Relaxed structures from a DFT study of the fcc Ir(111) / 4 atomic planes of bcc Mo(110) / fcc Ir(111) junction

They can include metastable forms and reference structures, such as a clean host or a free molecule. Learned potentials proposed many of the starting structures, and made any amorphous part.

The stack (Ir150Mo56), relaxed in r2SCAN under constraints:
206
Lattice="8.1663 0 0 1.4116 11.8504 0 0 0 43" pbc="T T F"
Ir 2.721 1.591 6.5
Ir 5.443 1.591 6.5
Ir 8.165 1.591 6.5
Ir 1.37 3.961 6.5
Ir 4.092 3.961 6.5
Ir 6.814 3.961 6.5
Ir 2.741 6.331 6.5
Ir 5.463 6.331 6.5
Ir 8.185 6.331 6.5
Ir 1.39 8.701 6.5
Ir 4.112 8.701 6.5
Ir 6.834 8.701 6.5
Ir 2.761 11.071 6.5
Ir 5.483 11.071 6.5
Ir 8.205 11.071 6.5
Ir 1.358 0.798 8.715
Ir 4.08 0.798 8.715
Ir 6.802 0.798 8.715
Ir 2.729 3.168 8.715
Ir 5.451 3.168 8.715
Ir 8.173 3.168 8.715
Ir 1.378 5.539 8.715
Ir 4.1 5.539 8.715
Ir 6.822 5.539 8.715
Ir 2.749 7.909 8.715
Ir 5.471 7.909 8.715
Ir 8.193 7.909 8.715
Ir 1.398 10.279 8.715
Ir 4.12 10.279 8.715
Ir 6.842 10.279 8.715
Ir 5.436 0.002 10.903
Ir 8.152 0 10.913
Ir 1.356 2.375 10.902
Ir 4.071 2.374 10.894
Ir 6.804 2.377 10.896
Ir 5.462 4.748 10.899
Ir 2.745 4.754 10.903
Ir 8.189 4.758 10.898
Ir 1.401 7.124 10.917
Ir 4.129 7.124 10.911
Ir 6.844 7.117 10.915
Ir 2.756 9.486 10.918
Ir 5.489 9.488 10.913
Ir 8.207 9.483 10.924
Ir 4.111 11.847 10.901
Ir 2.698 1.553 13.105
Ir 5.42 1.584 13.081
Ir 8.149 1.58 13.123
Ir 4.099 3.93 13.111
Ir 1.394 3.965 13.1
Ir 6.835 3.96 13.08
Ir 2.788 6.347 13.124
Ir 5.492 6.315 13.128
Ir 8.232 6.331 13.138
Ir 4.121 8.715 13.129
Ir 6.84 8.692 13.145
Ir 2.752 11.056 13.147
Ir 5.464 11.076 13.108
Ir 8.194 11.068 13.149
Ir 1.41 8.696 13.164
Ir 6.727 0.845 15.315
Ir 2.684 3.098 15.303
Ir 5.481 3.204 15.309
Ir 8.185 3.211 15.278
Ir 1.5 5.524 15.336
Ir 6.825 10.282 15.341
Ir 1.236 0.744 15.427
Ir 4.04 0.844 15.393
Ir 4.182 5.462 15.383
Ir 6.892 5.548 15.417
Ir 2.868 7.887 15.418
Ir 5.539 7.863 15.366
Ir 4.145 10.304 15.432
Ir 8.216 7.89 15.473
Ir 1.34 10.233 15.482
Mo 5.174 1.991 17.598
Mo 5.855 4.608 17.628
Mo 5.674 11.311 17.622
Mo 7.357 0.367 17.702
Mo 2.283 1.375 17.658
Mo 8.127 2.902 17.733
Mo 2.958 3.921 17.67
Mo 8.815 5.454 17.672
Mo 3.748 6.423 17.716
Mo 6.784 7.176 17.658
Mo 1.651 8.06 17.673
Mo 4.681 8.857 17.659
Mo 7.794 9.7 17.67
Mo 2.707 10.639 17.673
Mo 0.635 0.835 19.915
Mo 3.641 1.678 19.908
Mo 6.615 2.51 19.911
Mo 1.458 3.387 19.912
Mo 4.455 4.21 19.907
Mo 7.436 5.055 19.911
Mo 2.286 5.941 19.909
Mo 5.311 6.751 19.911
Mo 8.337 7.597 19.906
Mo 3.208 8.491 19.924
Mo 6.248 9.285 19.905
Mo 9.29 10.144 19.912
Mo 4.16 11.006 19.918
Mo 7.183 11.82 19.903
Mo 7.291 0.397 22.141
Mo 5.115 2.087 22.144
Mo 8.121 2.951 22.147
Mo 2.953 3.798 22.139
Mo 5.932 4.632 22.135
Mo 3.798 6.334 22.137
Mo 6.828 7.173 22.143
Mo 1.691 8.062 22.141
Mo 4.732 8.866 22.147
Mo 7.776 9.709 22.139
Mo 5.672 11.398 22.15
Mo 2.137 1.269 22.155
Mo 0.775 5.507 22.156
Mo 2.649 10.593 22.156
Mo 6.628 2.468 24.317
Mo 2.245 6.002 24.338
Mo 0.78 0.949 24.4
Mo 1.471 3.493 24.384
Mo 4.352 4.194 24.432
Mo 7.3 5.012 24.379
Mo 5.275 6.759 24.402
Mo 8.296 7.621 24.382
Mo 3.173 8.441 24.395
Mo 6.282 9.28 24.389
Mo 9.354 10.201 24.385
Mo 4.166 10.901 24.433
Mo 7.258 11.787 24.356
Mo 3.678 1.579 24.458
Ir 7.887 0.357 26.627
Ir 5.38 5.159 26.64
Ir 1.358 7.501 26.632
Ir 6.699 7.503 26.586
Ir 7.99 9.847 26.581
Ir 2.634 9.913 26.621
Ir 2.527 0.453 26.661
Ir 5.214 0.46 26.738
Ir 3.961 2.813 26.747
Ir 2.669 5.075 26.677
Ir 8.152 5.143 26.714
Ir 4.03 7.474 26.693
Ir 5.315 9.895 26.716
Ir 1.166 2.708 26.752
Ir 6.666 2.829 26.777
Ir 1.185 1.166 28.95
Ir 6.636 1.195 28.931
Ir 2.584 3.544 28.944
Ir 3.979 5.928 28.928
Ir 6.719 5.944 28.919
Ir 1.275 5.961 28.929
Ir 2.608 8.328 28.926
Ir 5.327 8.306 28.913
Ir 8.065 8.309 28.891
Ir 3.951 10.688 28.947
Ir 6.68 10.683 28.908
Ir 9.406 10.669 28.906
Ir 3.906 1.196 28.974
Ir 5.318 3.572 28.977
Ir 8.045 3.58 28.952
Ir 2.615 6.737 31.145
Ir 5.331 6.731 31.14
Ir 8.054 6.737 31.139
Ir 1.243 9.099 31.138
Ir 3.976 9.102 31.143
Ir 6.695 9.097 31.131
Ir 8.051 11.464 31.142
Ir 2.557 1.988 31.161
Ir 5.291 1.991 31.16
Ir 8.008 1.989 31.153
Ir 1.231 4.367 31.152
Ir 3.948 4.361 31.156
Ir 6.676 4.371 31.157
Ir 2.597 11.461 31.154
Ir 5.335 11.466 31.153
Ir 2.567 0.412 33.34
Ir 5.289 0.412 33.34
Ir 8.011 0.412 33.34
Ir 1.216 2.782 33.34
Ir 3.938 2.782 33.34
Ir 6.66 2.782 33.34
Ir 2.587 5.152 33.34
Ir 5.309 5.152 33.34
Ir 8.031 5.152 33.34
Ir 1.236 7.522 33.34
Ir 3.958 7.522 33.34
Ir 6.68 7.522 33.34
Ir 2.607 9.892 33.34
Ir 5.329 9.892 33.34
Ir 8.051 9.892 33.34
Ir 1.207 1.204 35.555
Ir 3.929 1.204 35.555
Ir 6.651 1.204 35.555
Ir 2.578 3.574 35.555
Ir 5.3 3.574 35.555
Ir 8.023 3.574 35.555
Ir 1.227 5.944 35.555
Ir 3.95 5.944 35.555
Ir 6.672 5.944 35.555
Ir 2.599 8.314 35.555
Ir 5.321 8.314 35.555
Ir 8.043 8.314 35.555
Ir 3.97 10.684 35.555
Ir 6.692 10.684 35.555
Ir 9.414 10.684 35.555

The stack (Ir150Mo56), relaxed in r2SCAN under constraints:
206
Lattice="8.1663 0 0 1.4116 11.8504 0 0 0 43" pbc="T T F"
Ir 2.721 1.591 6.5
Ir 5.443 1.591 6.5
Ir 8.165 1.591 6.5
Ir 1.37 3.961 6.5
Ir 4.092 3.961 6.5
Ir 6.814 3.961 6.5
Ir 2.741 6.331 6.5
Ir 5.463 6.331 6.5
Ir 8.185 6.331 6.5
Ir 1.39 8.701 6.5
Ir 4.112 8.701 6.5
Ir 6.834 8.701 6.5
Ir 2.761 11.071 6.5
Ir 5.483 11.071 6.5
Ir 8.205 11.071 6.5
Ir 1.358 0.798 8.715
Ir 4.08 0.798 8.715
Ir 6.802 0.798 8.715
Ir 2.729 3.168 8.715
Ir 5.451 3.168 8.715
Ir 8.173 3.168 8.715
Ir 1.378 5.539 8.715
Ir 4.1 5.539 8.715
Ir 6.822 5.539 8.715
Ir 2.749 7.909 8.715
Ir 5.471 7.909 8.715
Ir 8.193 7.909 8.715
Ir 1.398 10.279 8.715
Ir 4.12 10.279 8.715
Ir 6.842 10.279 8.715
Ir 0.01 0.007 10.915
Ir 2.731 0.013 10.916
Ir 5.46 0.014 10.91
Ir 1.373 2.375 10.924
Ir 4.086 2.375 10.916
Ir 6.819 2.378 10.91
Ir 2.729 4.741 10.912
Ir 5.441 4.737 10.901
Ir 8.178 4.742 10.901
Ir 1.38 7.118 10.895
Ir 4.099 7.115 10.903
Ir 6.813 7.115 10.895
Ir 2.765 9.497 10.899
Ir 5.487 9.495 10.903
Ir 8.204 9.488 10.899
Ir 5.45 1.605 13.131
Ir 8.17 1.587 13.14
Ir 4.081 3.944 13.149
Ir 1.356 3.964 13.146
Ir 6.794 3.962 13.108
Ir 2.724 6.327 13.124
Ir 5.438 6.291 13.108
Ir 8.161 6.321 13.081
Ir 1.409 8.697 13.082
Ir 4.137 8.712 13.104
Ir 6.842 8.671 13.112
Ir 2.807 11.069 13.135
Ir 5.529 11.09 13.128
Ir 8.233 11.058 13.126
Ir 2.741 1.585 13.162
Ir 8.159 3.177 15.34
Ir 1.308 5.593 15.323
Ir 5.433 7.834 15.3
Ir 8.213 7.933 15.311
Ir 2.764 7.966 15.283
Ir 4.242 10.277 15.347
Ir 4.197 0.78 15.43
Ir 6.874 0.755 15.354
Ir 5.474 3.182 15.44
Ir 3.978 5.487 15.407
Ir 6.778 5.566 15.396
Ir 6.93 10.203 15.365
Ir 1.463 10.282 15.419
Ir 1.37 0.78 15.464
Ir 2.659 3.127 15.47
Mo 8.097 0.003 17.648
Mo 6.977 4.136 17.627
Mo 7.894 6.672 17.597
Mo 8.578 9.29 17.617
Mo 2.943 0.832 17.673
Mo 5.987 1.667 17.66
Mo 0.935 2.511 17.669
Mo 4 3.42 17.675
Mo 1.892 5.003 17.711
Mo 4.996 6.013 17.659
Mo 2.66 7.525 17.732
Mo 5.678 8.556 17.687
Mo 3.345 10.07 17.666
Mo 6.46 11.068 17.72
Mo 1.476 0.393 19.911
Mo 4.514 1.288 19.916
Mo 7.546 2.092 19.907
Mo 2.423 2.926 19.929
Mo 5.459 3.812 19.911
Mo 8.476 4.63 19.911
Mo 3.331 5.464 19.926
Mo 6.339 6.341 19.911
Mo 1.146 7.172 19.911
Mo 4.155 8.019 19.898
Mo 7.163 8.87 19.903
Mo 1.98 9.711 19.913
Mo 4.996 10.577 19.891
Mo 8.021 11.408 19.904
Mo 3.03 0.79 22.137
Mo 6.067 1.685 22.142
Mo 0.934 2.526 22.147
Mo 6.975 4.219 22.14
Mo 7.809 6.761 22.145
Mo 2.617 7.589 22.144
Mo 5.624 8.465 22.127
Mo 8.645 9.304 22.143
Mo 3.496 10.117 22.142
Mo 6.532 11.001 22.125
Mo 9.575 11.843 22.144
Mo 3.959 3.353 22.165
Mo 1.794 5.062 22.152
Mo 4.8 5.91 22.156
Mo 2.49 2.857 24.336
Mo 6.29 6.395 24.317
Mo 7.058 8.923 24.348
Mo 1.555 0.416 24.391
Mo 4.597 1.236 24.382
Mo 7.618 2.091 24.402
Mo 5.605 3.845 24.385
Mo 8.55 4.659 24.434
Mo 3.279 5.368 24.381
Mo 3.961 7.914 24.399
Mo 1.982 9.806 24.425
Mo 4.955 10.506 24.38
Mo 8.023 11.424 24.384
Mo 1.067 7.276 24.457
Ir 3.367 1.354 26.632
Ir 6.191 1.352 26.587
Ir 7.513 3.696 26.638
Ir 5 8.497 26.636
Ir 3.502 10.793 26.618
Ir 6.311 10.859 26.577
Ir 0.694 1.38 26.693
Ir 4.735 3.713 26.715
Ir 2.052 3.781 26.678
Ir 0.759 6.044 26.745
Ir 2.196 8.406 26.659
Ir 7.673 8.394 26.735
Ir 8.987 10.81 26.711
Ir 6.218 6.025 26.775
Ir 3.551 6.147 26.753
Ir 2.114 0.527 28.924
Ir 4.824 0.547 28.891
Ir 7.561 0.549 28.911
Ir 0.743 2.927 28.927
Ir 3.448 2.895 28.928
Ir 6.169 2.913 28.918
Ir 2.136 5.313 28.943
Ir 3.538 7.691 28.948
Ir 6.253 7.66 28.93
Ir 2.183 10.019 28.946
Ir 4.895 10.038 28.906
Ir 7.62 10.023 28.905
Ir 4.841 5.275 28.952
Ir 7.568 5.284 28.974
Ir 8.982 7.66 28.973
Ir 2.106 2.119 31.144
Ir 4.834 2.119 31.138
Ir 7.557 2.126 31.139
Ir 6.249 9.243 31.141
Ir 2.157 11.605 31.142
Ir 4.891 11.607 31.137
Ir 7.605 11.609 31.13
Ir 0.774 4.495 31.155
Ir 3.49 4.489 31.151
Ir 6.212 4.485 31.156
Ir 2.164 6.868 31.16
Ir 4.879 6.868 31.152
Ir 7.597 6.865 31.159
Ir 3.536 9.246 31.154
Ir 8.965 9.241 31.152
Ir 0.764 1.334 33.339
Ir 3.486 1.334 33.339
Ir 6.208 1.334 33.339
Ir 2.135 3.704 33.339
Ir 4.857 3.704 33.339
Ir 7.579 3.704 33.339
Ir 0.784 6.074 33.339
Ir 3.506 6.074 33.339
Ir 6.228 6.074 33.339
Ir 2.155 8.444 33.339
Ir 4.877 8.444 33.339
Ir 7.599 8.444 33.339
Ir 3.526 10.814 33.339
Ir 6.249 10.814 33.339
Ir 8.971 10.814 33.339
Ir 2.123 0.542 35.554
Ir 4.845 0.542 35.554
Ir 7.567 0.542 35.554
Ir 0.772 2.912 35.554
Ir 3.494 2.912 35.554
Ir 6.216 2.912 35.554
Ir 2.143 5.282 35.554
Ir 4.866 5.282 35.554
Ir 7.588 5.282 35.554
Ir 3.515 7.652 35.554
Ir 6.237 7.652 35.554
Ir 8.959 7.652 35.554
Ir 2.164 10.022 35.554
Ir 4.886 10.022 35.554
Ir 7.608 10.022 35.554

The stack (Ir150Mo56), relaxed in r2SCAN under constraints:
206
Lattice="8.1663 0 0 1.4116 11.8504 0 0 0 43" pbc="T T F"
Ir 2.721 1.591 6.5
Ir 5.443 1.591 6.5
Ir 8.165 1.591 6.5
Ir 1.37 3.961 6.5
Ir 4.092 3.961 6.5
Ir 6.814 3.961 6.5
Ir 2.741 6.331 6.5
Ir 5.463 6.331 6.5
Ir 8.185 6.331 6.5
Ir 1.39 8.701 6.5
Ir 4.112 8.701 6.5
Ir 6.834 8.701 6.5
Ir 2.761 11.071 6.5
Ir 5.483 11.071 6.5
Ir 8.205 11.071 6.5
Ir 1.358 0.798 8.715
Ir 4.08 0.798 8.715
Ir 6.802 0.798 8.715
Ir 2.729 3.168 8.715
Ir 5.451 3.168 8.715
Ir 8.173 3.168 8.715
Ir 1.378 5.539 8.715
Ir 4.1 5.539 8.715
Ir 6.822 5.539 8.715
Ir 2.749 7.909 8.715
Ir 5.471 7.909 8.715
Ir 8.193 7.909 8.715
Ir 1.398 10.279 8.715
Ir 4.12 10.279 8.715
Ir 6.842 10.279 8.715
Ir 0.004 0.018 10.9
Ir 2.726 0.015 10.904
Ir 5.444 0.008 10.9
Ir 1.379 2.382 10.918
Ir 4.108 2.383 10.911
Ir 6.824 2.377 10.916
Ir 2.733 4.744 10.916
Ir 5.466 4.747 10.91
Ir 8.186 4.744 10.923
Ir 1.377 7.111 10.911
Ir 4.089 7.108 10.9
Ir 6.826 7.112 10.901
Ir 2.748 9.486 10.903
Ir 5.463 9.485 10.895
Ir 8.196 9.488 10.896
Ir 2.764 1.609 13.128
Ir 5.469 1.577 13.128
Ir 8.208 1.588 13.14
Ir 4.096 3.973 13.128
Ir 6.817 3.956 13.14
Ir 2.729 6.312 13.144
Ir 5.442 6.332 13.103
Ir 8.172 6.332 13.145
Ir 1.375 8.695 13.122
Ir 4.089 8.661 13.106
Ir 6.811 8.691 13.08
Ir 5.496 11.043 13.112
Ir 2.793 11.082 13.104
Ir 8.231 11.069 13.083
Ir 1.386 3.954 13.164
Ir 6.8 5.55 15.333
Ir 8.123 7.962 15.318
Ir 4.094 10.206 15.297
Ir 1.427 10.33 15.285
Ir 6.875 10.307 15.311
Ir 4.171 0.722 15.377
Ir 1.485 0.791 15.358
Ir 6.864 0.798 15.425
Ir 5.517 3.129 15.353
Ir 2.842 3.15 15.43
Ir 4.116 5.555 15.434
Ir 2.629 7.849 15.401
Ir 5.426 7.94 15.388
Ir 8.18 3.145 15.465
Ir 1.302 5.493 15.471
Mo 4.604 4.06 17.65
Mo 5.601 6.528 17.615
Mo 6.501 9.071 17.596
Mo 7.182 11.689 17.626
Mo 0.551 0.632 17.669
Mo 3.655 1.618 17.715
Mo 6.711 2.392 17.652
Mo 1.572 3.253 17.67
Mo 7.718 4.907 17.668
Mo 2.633 5.839 17.671
Mo 8.672 7.409 17.709
Mo 3.609 8.429 17.657
Mo 1.244 9.942 17.724
Mo 4.272 10.969 17.687
Mo 7.345 0.254 19.914
Mo 2.195 1.142 19.908
Mo 5.22 1.961 19.915
Mo 8.251 2.792 19.902
Mo 3.121 3.691 19.919
Mo 6.161 4.491 19.907
Mo 1.04 5.337 19.913
Mo 4.071 6.211 19.909
Mo 7.095 7.025 19.907
Mo 1.956 7.884 19.907
Mo 4.961 8.74 19.907
Mo 7.932 9.563 19.922
Mo 2.773 10.436 19.906
Mo 5.773 11.275 19.914
Mo 0.685 0.693 22.149
Mo 6.736 2.367 22.145
Mo 1.605 3.237 22.143
Mo 4.65 4.09 22.148
Mo 7.689 4.887 22.133
Mo 5.588 6.622 22.14
Mo 8.611 7.438 22.149
Mo 3.461 8.327 22.143
Mo 6.443 9.159 22.144
Mo 4.279 10.868 22.143
Mo 3.712 1.556 22.151
Mo 2.56 5.786 22.151
Mo 1.275 9.993 22.152
Mo 7.254 11.691 22.151
Mo 7.149 6.956 24.337
Mo 2.78 10.483 24.346
Mo 7.197 0.15 24.399
Mo 2.131 1.164 24.364
Mo 5.215 2.057 24.443
Mo 8.181 2.741 24.38
Mo 3.097 3.675 24.389
Mo 6.21 4.519 24.403
Mo 1.075 5.322 24.382
Mo 4.105 6.194 24.399
Mo 2.082 7.937 24.39
Mo 5.033 8.757 24.429
Mo 7.936 9.457 24.387
Mo 5.714 11.375 24.466
Ir 8.238 0.747 26.615
Ir 6.732 3.035 26.606
Ir 1.377 3.107 26.554
Ir 2.658 5.449 26.566
Ir 7.996 5.448 26.615
Ir 3.969 7.796 26.615
Ir 2.739 0.645 26.747
Ir 5.428 0.648 26.654
Ir 4.047 3.057 26.717
Ir 5.321 5.474 26.689
Ir 1.196 7.806 26.707
Ir 6.672 7.875 26.662
Ir 5.387 10.138 26.741
Ir 2.679 10.124 26.789
Ir 8.182 10.243 26.755
Ir 2.674 2.279 28.916
Ir 8.119 2.287 28.907
Ir 1.285 4.644 28.888
Ir 6.744 4.614 28.934
Ir 4.022 4.652 28.919
Ir 2.629 7.003 28.918
Ir 5.366 7.021 28.931
Ir 8.066 6.977 28.935
Ir 6.764 9.406 28.948
Ir 2.72 11.76 28.946
Ir 5.412 2.259 28.957
Ir 1.299 9.36 28.966
Ir 4.037 9.369 28.987
Ir 5.467 11.753 28.988
Ir 8.179 11.799 28.957
Ir 1.307 3.063 31.138
Ir 2.669 5.428 31.138
Ir 2.65 0.695 31.167
Ir 5.377 0.694 31.175
Ir 8.106 0.693 31.158
Ir 4.023 3.063 31.154
Ir 6.749 3.06 31.162
Ir 5.392 5.431 31.153
Ir 8.114 5.424 31.155
Ir 1.309 7.793 31.16
Ir 4.034 7.796 31.152
Ir 6.76 7.802 31.153
Ir 2.682 10.17 31.172
Ir 5.41 10.172 31.171
Ir 8.136 10.171 31.164
Ir 1.289 1.482 33.342
Ir 4.011 1.482 33.342
Ir 6.733 1.482 33.342
Ir 2.66 3.852 33.342
Ir 5.382 3.852 33.342
Ir 8.104 3.852 33.342
Ir 1.309 6.222 33.342
Ir 4.031 6.222 33.342
Ir 6.753 6.222 33.342
Ir 2.68 8.592 33.342
Ir 5.402 8.592 33.342
Ir 8.124 8.592 33.342
Ir 1.329 10.962 33.342
Ir 4.051 10.962 33.342
Ir 6.773 10.962 33.342
Ir 2.651 2.274 35.558
Ir 5.373 2.274 35.558
Ir 8.096 2.274 35.558
Ir 1.3 4.644 35.558
Ir 4.023 4.644 35.558
Ir 6.745 4.644 35.558
Ir 2.672 7.014 35.558
Ir 5.394 7.014 35.558
Ir 8.116 7.014 35.558
Ir 1.321 9.384 35.558
Ir 4.043 9.384 35.558
Ir 6.765 9.384 35.558
Ir 2.692 11.754 35.558
Ir 5.414 11.754 35.558
Ir 8.136 11.754 35.558

The stack (Ir149Mo56), relaxed in r2SCAN under constraints:
205
Lattice="8.1663 0 0 1.4116 11.8504 0 0 0 43" pbc="T T F"
Ir 2.721 1.591 6.5
Ir 5.443 1.591 6.5
Ir 8.165 1.591 6.5
Ir 1.37 3.961 6.5
Ir 4.092 3.961 6.5
Ir 6.814 3.961 6.5
Ir 2.741 6.331 6.5
Ir 5.463 6.331 6.5
Ir 8.185 6.331 6.5
Ir 1.39 8.701 6.5
Ir 4.112 8.701 6.5
Ir 6.834 8.701 6.5
Ir 2.761 11.071 6.5
Ir 5.483 11.071 6.5
Ir 8.205 11.071 6.5
Ir 1.358 0.798 8.715
Ir 4.08 0.798 8.715
Ir 6.802 0.798 8.715
Ir 2.729 3.168 8.715
Ir 5.451 3.168 8.715
Ir 8.173 3.168 8.715
Ir 1.378 5.539 8.715
Ir 4.1 5.539 8.715
Ir 6.822 5.539 8.715
Ir 2.749 7.909 8.715
Ir 5.471 7.909 8.715
Ir 8.193 7.909 8.715
Ir 1.398 10.279 8.715
Ir 4.12 10.279 8.715
Ir 6.842 10.279 8.715
Ir 2.7 0.004 10.895
Ir 5.433 0.007 10.896
Ir 8.151 0.005 10.904
Ir 1.373 2.384 10.904
Ir 4.09 2.378 10.899
Ir 6.818 2.386 10.9
Ir 5.475 4.747 10.914
Ir 2.758 4.754 10.909
Ir 8.196 4.753 10.915
Ir 1.385 7.116 10.917
Ir 4.117 7.118 10.909
Ir 6.838 7.115 10.924
Ir 2.739 9.478 10.902
Ir 5.476 9.482 10.901
Ir 8.194 9.481 10.913
Ir 2.727 1.559 13.112
Ir 5.461 1.585 13.083
Ir 8.19 1.602 13.106
Ir 4.121 3.948 13.124
Ir 1.417 3.979 13.127
Ir 6.859 3.958 13.133
Ir 2.749 6.345 13.13
Ir 5.469 6.328 13.138
Ir 4.093 8.702 13.107
Ir 6.822 8.705 13.146
Ir 2.737 11.032 13.11
Ir 5.459 11.06 13.082
Ir 8.189 11.068 13.126
Ir 8.206 6.325 13.162
Ir 1.38 8.685 13.151
Ir 1.321 0.723 15.304
Ir 4.095 0.818 15.311
Ir 6.817 0.857 15.288
Ir 8.293 3.171 15.345
Ir 5.46 7.917 15.338
Ir 6.776 10.334 15.326
Ir 2.818 3.093 15.355
Ir 5.517 3.171 15.418
Ir 1.498 5.517 15.429
Ir 4.174 5.495 15.352
Ir 2.773 7.919 15.44
Ir 1.277 10.228 15.411
Ir 4.079 10.303 15.398
Ir 6.834 5.521 15.46
Ir 8.126 7.868 15.471
Mo 4.477 2.154 17.614
Mo 5.399 4.726 17.645
Mo 4.277 8.862 17.626
Mo 5.201 11.393 17.6
Mo 6.728 0.385 17.736
Mo 1.577 1.413 17.699
Mo 7.402 2.926 17.661
Mo 2.343 3.929 17.713
Mo 8.405 5.551 17.667
Mo 3.279 6.393 17.659
Mo 6.398 7.239 17.669
Mo 1.3 8.149 17.677
Mo 7.35 9.728 17.719
Mo 2.301 10.727 17.671
Mo 5.209 0.036 19.922
Mo 8.22 0.876 19.914
Mo 3.055 1.723 19.905
Mo 6.036 2.573 19.906
Mo 0.889 3.438 19.894
Mo 3.907 4.274 19.883
Mo 6.94 5.113 19.895
Mo 1.811 6.007 19.904
Mo 4.846 6.831 19.902
Mo 7.89 7.651 19.924
Mo 2.756 8.537 19.924
Mo 5.776 9.365 19.924
Mo 8.805 10.182 19.935
Mo 3.645 11.05 19.937
Mo 6.695 0.447 22.143
Mo 4.526 2.18 22.126
Mo 7.543 2.983 22.118
Mo 2.408 3.857 22.106
Mo 5.444 4.729 22.104
Mo 8.475 5.525 22.123
Mo 3.351 6.392 22.118
Mo 6.392 7.257 22.131
Mo 1.522 1.295 22.161
Mo 1.257 8.073 22.164
Mo 4.274 8.958 22.188
Mo 7.289 9.777 22.164
Mo 2.132 10.62 22.226
Mo 5.095 11.485 22.212
Mo 5.997 2.676 24.323
Mo 3.891 4.31 24.349
Mo 6.929 5.1 24.332
Mo 5.179 0.176 24.375
Mo 8.082 0.826 24.414
Mo 2.893 1.757 24.361
Mo 0.844 3.408 24.35
Mo 1.863 5.93 24.353
Mo 4.931 6.852 24.367
Mo 7.908 7.53 24.392
Mo 2.879 8.473 24.364
Mo 5.897 9.449 24.416
Mo 8.834 10.06 24.438
Mo 3.626 11.042 24.697
Ir 2.26 3.997 26.531
Ir 3.537 6.368 26.536
Ir 0.978 1.62 26.598
Ir 6.365 1.589 26.628
Ir 5.047 4 26.62
Ir 7.728 3.99 26.612
Ir 6.335 6.416 26.597
Ir 4.82 8.756 26.608
Ir 7.624 8.849 26.619
Ir 3.683 1.626 26.699
Ir 0.849 6.415 26.662
Ir 2.15 8.832 26.709
Ir 6.222 11.076 26.685
Ir 9.076 11.202 26.72
Ir 0.856 4.81 28.849
Ir 3.588 4.828 28.843
Ir 0.875 0.077 28.876
Ir 3.534 0.064 28.857
Ir 6.265 0.058 28.888
Ir 2.253 2.442 28.856
Ir 7.679 2.437 28.863
Ir 4.976 2.471 28.881
Ir 6.302 4.843 28.876
Ir 2.208 7.194 28.852
Ir 4.932 7.184 28.858
Ir 7.644 7.212 28.889
Ir 6.27 9.543 28.888
Ir 3.568 9.575 28.861
Ir 9.019 9.585 28.907
Ir 2.202 0.878 31.089
Ir 4.915 0.875 31.087
Ir 7.648 0.872 31.087
Ir 0.86 3.239 31.077
Ir 3.584 3.246 31.082
Ir 6.313 3.249 31.087
Ir 2.219 5.606 31.075
Ir 4.937 5.609 31.082
Ir 7.674 5.615 31.081
Ir 3.576 7.98 31.08
Ir 6.29 7.978 31.092
Ir 9.03 7.985 31.09
Ir 2.231 10.357 31.097
Ir 4.943 10.354 31.091
Ir 7.66 10.355 31.099
Ir 0.836 1.665 33.277
Ir 3.559 1.665 33.277
Ir 6.281 1.665 33.277
Ir 2.208 4.035 33.277
Ir 4.93 4.035 33.277
Ir 7.652 4.035 33.277
Ir 0.857 6.405 33.277
Ir 3.579 6.405 33.277
Ir 6.301 6.405 33.277
Ir 2.228 8.775 33.277
Ir 4.95 8.775 33.277
Ir 7.672 8.775 33.277
Ir 3.599 11.145 33.277
Ir 6.321 11.145 33.277
Ir 9.043 11.145 33.277
Ir 0.828 0.087 35.493
Ir 3.55 0.087 35.493
Ir 6.272 0.087 35.493
Ir 2.199 2.457 35.493
Ir 4.921 2.457 35.493
Ir 7.643 2.457 35.493
Ir 0.848 4.827 35.493
Ir 3.57 4.827 35.493
Ir 6.292 4.827 35.493
Ir 2.219 7.197 35.493
Ir 4.942 7.197 35.493
Ir 7.664 7.197 35.493
Ir 3.591 9.567 35.493
Ir 6.313 9.567 35.493
Ir 9.035 9.567 35.493
